Relaxed surfaces of Sc6GeSe5 (C2/m)

Miller indices refer to the conventional cell with roughly a = 6.7 Å, b = 11.6 Å, c = 6.7 Å, beta = 109.4°. A slab's termination, or an adsorbate's site, needn't be the most stable one. Unless it was free, the lattice is the bulk crystal's, which may come from another functional.

A (131) slab (4 Ge, 24 Sc and 20 Se atoms), relaxed in r2SCAN:
48
Lattice="8.6644 0 0 3.4648 10.3916 0 0 0 23.3235" pbc="T T F"
Ge 6.925 3.463 7.354
Se 1.756 5.19 7.413
Se 5.204 6.944 7.408
Se 8.643 8.663 7.401
Se 3.479 10.381 7.408
Se 3.432 1.717 7.456
Sc 9.418 2.638 7.742
Sc 6.096 0.964 7.75
Sc 4.426 4.292 7.755
Sc 7.772 5.953 7.762
Sc 11.255 7.791 7.794
Sc 6.057 9.522 7.801
Sc 6.925 3.466 10.144
Sc 10.413 5.28 10.236
Sc 5.116 6.954 10.226
Sc 8.743 8.627 10.226
Sc 3.447 10.31 10.231
Sc 3.473 1.73 10.312
Se 0.868 2.598 10.348
Ge 11.261 7.792 10.35
Se 6.067 0.865 10.359
Se 4.326 4.328 10.363
Se 7.765 6.068 10.391
Se 6.096 9.517 10.377
Se 8.631 0.006 12.946
Se 6.962 3.455 12.932
Ge 3.466 1.731 12.974
Se 1.737 5.194 12.96
Se 5.194 6.924 12.976
Sc 11.254 7.792 13.011
Se 8.66 8.657 12.965
Sc 5.984 0.895 13.097
Sc 0.947 2.569 13.097
Sc 4.314 4.243 13.088
Sc 6.08 9.604 13.093
Sc 7.802 6.056 13.179
Sc 0.006 0 15.522
Sc 3.472 1.731 15.529
Sc 6.955 3.569 15.562
Sc 10.301 5.231 15.569
Sc 5.309 6.885 15.581
Sc 8.631 8.559 15.573
Se 6.084 0.86 15.923
Se 0.859 2.579 15.916
Se 4.306 4.332 15.911
Se 2.631 7.806 15.868
Se 6.049 9.533 15.915
Ge 7.802 6.059 15.969

A (10-1) slab (4 Ge, 24 Sc and 20 Se atoms), relaxed in r2SCAN:
48
Lattice="7.7496 0 0 0 11.624 0 0 0 23.3232" pbc="T T F"
Se 5.796 1.916 7.401
Se 1.95 1.956 7.389
Ge 5.819 5.812 7.375
Se 1.95 9.668 7.389
Se 5.796 9.708 7.401
Se 1.934 5.812 7.475
Sc 0.01 0 7.792
Sc 3.86 0 7.817
Sc 7.674 3.934 7.761
Sc 3.952 3.958 7.751
Sc 3.952 7.666 7.751
Sc 7.674 7.69 7.761
Sc 1.881 1.853 10.216
Sc 5.864 1.867 10.218
Sc 5.814 5.812 10.168
Sc 1.881 9.771 10.216
Sc 5.864 9.757 10.218
Ge 7.743 0 10.35
Sc 1.938 5.812 10.32
Se 3.877 0 10.418
Se 3.87 3.837 10.352
Se 0.005 3.871 10.366
Se 0.005 7.753 10.366
Se 3.87 7.787 10.352
Se 5.809 5.812 12.906
Sc 7.749 0 13.003
Se 1.932 1.941 12.957
Se 5.816 1.975 12.971
Ge 1.943 5.812 12.974
Se 5.816 9.649 12.971
Se 1.932 9.683 12.957
Sc 3.822 3.945 13.105
Sc 0.056 3.959 13.107
Sc 0.056 7.665 13.107
Sc 3.822 7.679 13.105
Sc 3.872 0 13.155
Sc 1.926 5.812 15.531
Sc 5.826 5.812 15.506
Sc 2.012 1.878 15.562
Sc 5.734 1.854 15.572
Sc 2.012 9.746 15.562
Sc 5.734 9.77 15.572
Se 0.002 0 15.848
Ge 3.867 0 15.948
Se 3.89 3.896 15.922
Se 7.736 3.856 15.935
Se 3.89 7.728 15.922
Se 7.736 7.768 15.935
